Relaxed structures: Fr2BaSrF6

Biaxial strain was applied to Fr2BaSrF6 in the (111) plane. Positive strain is tensile. The atoms and the rest of the lattice relaxed, so that the only stress is the imposed one.

Fr2BaSrF6 (Fm-3m), relaxed in HSE06:
{"group": "Fm-3m", "cell": {"a": 9.9}, "sites": [["Ba", "4a", 0, 0, 0], ["F", "24e", 0, 0, 0.2576], ["Fr", "8c", 0.25, 0.25, 0.25], ["Sr", "4b", 0, 0, 0.5]]}

Fr2BaSrF6 (Fm-3m), relaxed in r2SCAN+D3(BJ):
{"group": "Fm-3m", "cell": {"a": 9.818}, "sites": [["Ba", "4a", 0, 0, 0], ["F", "24e", 0, 0, 0.2578], ["Fr", "8c", 0.25, 0.25, 0.25], ["Sr", "4b", 0, 0, 0.5]]}

Fr2BaSrF6 (Fm-3m), relaxed in HISS:
{"group": "Fm-3m", "cell": {"a": 9.87}, "sites": [["Ba", "4b", 0, 0, 0.5], ["F", "24e", 0, 0, 0.2423], ["Fr", "8c", 0.25, 0.25, 0.25], ["Sr", "4a", 0, 0, 0]]}

Fr2BaSrF6 (Fm-3m), -2% biaxial strain in the (111) plane, relaxed in HISS:
{"group": "R-3m", "cell": {"a": 6.84, "c": 17.735}, "sites": [["Ba", "3a", 0, 0, 0], ["F", "18h", 0.0006, 0.5003, 0.7577], ["Fr", "6c", 0, 0, 0.236], ["Sr", "3b", 0, 0, 0.5]]}

Fr2BaSrF6 (Fm-3m), -1% biaxial strain in the (111) plane, relaxed in HSE06:
{"group": "R-3m", "cell": {"a": 6.93, "c": 17.348}, "sites": [["Ba", "3a", 0, 0, 0], ["F", "18h", 0.0094, 0.5047, 0.2472], ["Fr", "6c", 0, 0, 0.2496], ["Sr", "3b", 0, 0, 0.5]]}

Fr2BaSrF6 (Fm-3m), -1% biaxial strain in the (111) plane, relaxed in PBEsol:
{"group": "R-3m", "cell": {"a": 6.848, "c": 17.158}, "sites": [["Ba", "3a", 0, 0, 0], ["F", "18h", 0.0094, 0.5047, 0.2473], ["Fr", "6c", 0, 0, 0.2499], ["Sr", "3b", 0, 0, 0.5]]}

Fr2BaSrF6 (Fm-3m), -1% biaxial strain in the (111) plane, relaxed in r2SCAN:
{"group": "R-3m", "cell": {"a": 6.897, "c": 17.28}, "sites": [["Ba", "3a", 0, 0, 0], ["F", "18h", 0.0098, 0.5049, 0.2471], ["Fr", "6c", 0, 0, 0.2498], ["Sr", "3b", 0, 0, 0.5]]}

Fr2BaSrF6 (Fm-3m), -1% biaxial strain in the (111) plane, relaxed in r2SCAN+D3(BJ):
{"group": "R-3m", "cell": {"a": 6.873, "c": 17.224}, "sites": [["Ba", "3a", 0, 0, 0], ["F", "18h", 0.0095, 0.5047, 0.247], ["Fr", "6c", 0, 0, 0.2495], ["Sr", "3b", 0, 0, 0.5]]}

Fr2BaSrF6 (Fm-3m), -1% biaxial strain in the (111) plane, relaxed in HISS:
{"group": "R-3m", "cell": {"a": 6.909, "c": 17.305}, "sites": [["Ba", "3a", 0, 0, 0], ["F", "18h", 0.0095, 0.5047, 0.2471], ["Fr", "6c", 0, 0, 0.2495], ["Sr", "3b", 0, 0, 0.5]]}

Fr2BaSrF6 (Fm-3m), +1% biaxial strain in the (111) plane, relaxed in HSE06:
{"group": "R-3m", "cell": {"a": 7.07, "c": 16.957}, "sites": [["Ba", "3a", 0, 0, 0], ["F", "18h", 0.0107, 0.5054, 0.2478], ["Fr", "6c", 0, 0, 0.2504], ["Sr", "3b", 0, 0, 0.5]]}

Fr2BaSrF6 (Fm-3m), +1% biaxial strain in the (111) plane, relaxed in PBEsol:
{"group": "R-3m", "cell": {"a": 6.987, "c": 16.739}, "sites": [["Ba", "3a", 0, 0, 0], ["F", "18h", 0.0103, 0.5051, 0.2478], ["Fr", "6c", 0, 0, 0.2501], ["Sr", "3b", 0, 0, 0.5]]}

Fr2BaSrF6 (Fm-3m), +1% biaxial strain in the (111) plane, relaxed in r2SCAN:
{"group": "R-3m", "cell": {"a": 7.037, "c": 16.86}, "sites": [["Ba", "3a", 0, 0, 0], ["F", "18h", 0.011, 0.5055, 0.2477], ["Fr", "6c", 0, 0, 0.2502], ["Sr", "3b", 0, 0, 0.5]]}

Fr2BaSrF6 (Fm-3m), +1% biaxial strain in the (111) plane, relaxed in r2SCAN+D3(BJ):
{"group": "R-3m", "cell": {"a": 7.012, "c": 16.796}, "sites": [["Ba", "3a", 0, 0, 0], ["F", "18h", 0.0113, 0.5056, 0.2478], ["Fr", "6c", 0, 0, 0.2505], ["Sr", "3b", 0, 0, 0.5]]}

Fr2BaSrF6 (Fm-3m), +1% biaxial strain in the (111) plane, relaxed in HISS:
{"group": "R-3m", "cell": {"a": 7.049, "c": 16.897}, "sites": [["Ba", "3a", 0, 0, 0], ["F", "18h", 0.011, 0.5055, 0.2478], ["Fr", "6c", 0, 0, 0.2505], ["Sr", "3b", 0, 0, 0.5]]}

Fr2BaSrF6 (Fm-3m), +2% biaxial strain in the (111) plane, relaxed in HSE06 (doubtful: two programs disagree under PBEsol):
{"group": "R-3m", "cell": {"a": 7.14, "c": 16.78}, "sites": [["Ba", "3a", 0, 0, 0], ["F", "18h", 0.0113, 0.5057, 0.2482], ["Fr", "6c", 0, 0, 0.2509], ["Sr", "3b", 0, 0, 0.5]]}

Fr2BaSrF6 (Fm-3m), +2% biaxial strain in the (111) plane, relaxed in PBEsol (doubtful: two programs disagree under PBEsol):
{"group": "R-3m", "cell": {"a": 7.056, "c": 16.544}, "sites": [["Ba", "3a", 0, 0, 0], ["F", "18h", 0.0107, 0.5054, 0.248], ["Fr", "6c", 0, 0, 0.2502], ["Sr", "3b", 0, 0, 0.5]]}

Fr2BaSrF6 (Fm-3m), +2% biaxial strain in the (111) plane, relaxed in r2SCAN (doubtful: two programs disagree under PBEsol):
{"group": "R-3m", "cell": {"a": 7.106, "c": 16.665}, "sites": [["Ba", "3a", 0, 0, 0], ["F", "18h", 0.0117, 0.5058, 0.248], ["Fr", "6c", 0, 0, 0.2505], ["Sr", "3b", 0, 0, 0.5]]}

Fr2BaSrF6 (Fm-3m), +2% biaxial strain in the (111) plane, relaxed in r2SCAN+D3(BJ):
{"group": "R-3m", "cell": {"a": 7.081, "c": 16.597}, "sites": [["Ba", "3a", 0, 0, 0], ["F", "18h", 0.0122, 0.5061, 0.2483], ["Fr", "6c", 0, 0, 0.2511], ["Sr", "3b", 0, 0, 0.5]]}

Fr2BaSrF6 (Fm-3m), +2% biaxial strain in the (111) plane, relaxed in HISS:
{"group": "R-3m", "cell": {"a": 7.119, "c": 16.69}, "sites": [["Ba", "3a", 0, 0, 0], ["F", "18h", 0.0126, 0.5063, 0.2485], ["Fr", "6c", 0, 0, 0.2518], ["Sr", "3b", 0, 0, 0.5]]}

Fr2BaSrF6 (Fm-3m), +2% biaxial strain in the (111) plane, other dimensions held, relaxed in HSE06:
{"group": "R-3m", "cell": {"a": 7.14, "c": 17.147}, "sites": [["Ba", "3a", 0, 0, 0], ["F", "18h", 0.0106, 0.5053, 0.2477], ["Fr", "6c", 0, 0, 0.2503], ["Sr", "3b", 0, 0, 0.5]]}

Fr2BaSrF6 (Fm-3m), +2% biaxial strain in the (111) plane, other dimensions held, relaxed in PBEsol:
{"group": "R-3m", "cell": {"a": 7.056, "c": 16.944}, "sites": [["Ba", "3a", 0, 0, 0], ["F", "18h", 0.0101, 0.5051, 0.2477], ["Fr", "6c", 0, 0, 0.25], ["Sr", "3b", 0, 0, 0.5]]}

Fr2BaSrF6 (Fm-3m), +2% biaxial strain in the (111) plane, other dimensions held, relaxed in r2SCAN:
{"group": "R-3m", "cell": {"a": 7.106, "c": 17.066}, "sites": [["Ba", "3a", 0, 0, 0], ["F", "18h", 0.0109, 0.5054, 0.2476], ["Fr", "6c", 0, 0, 0.2501], ["Sr", "3b", 0, 0, 0.5]]}

Fr2BaSrF6 (Fm-3m), +2% biaxial strain in the (111) plane, other dimensions held, relaxed in r2SCAN+D3(BJ):
{"group": "R-3m", "cell": {"a": 7.081, "c": 17.005}, "sites": [["Ba", "3a", 0, 0, 0], ["F", "18h", 0.0111, 0.5055, 0.2477], ["Fr", "6c", 0, 0, 0.2504], ["Sr", "3b", 0, 0, 0.5]]}

Fr2BaSrF6 (Fm-3m), +2% biaxial strain in the (111) plane, other dimensions held, relaxed in HISS:
{"group": "R-3m", "cell": {"a": 7.119, "c": 17.096}, "sites": [["Ba", "3a", 0, 0, 0], ["F", "18h", 0.0108, 0.5054, 0.2477], ["Fr", "6c", 0, 0, 0.2504], ["Sr", "3b", 0, 0, 0.5]]}
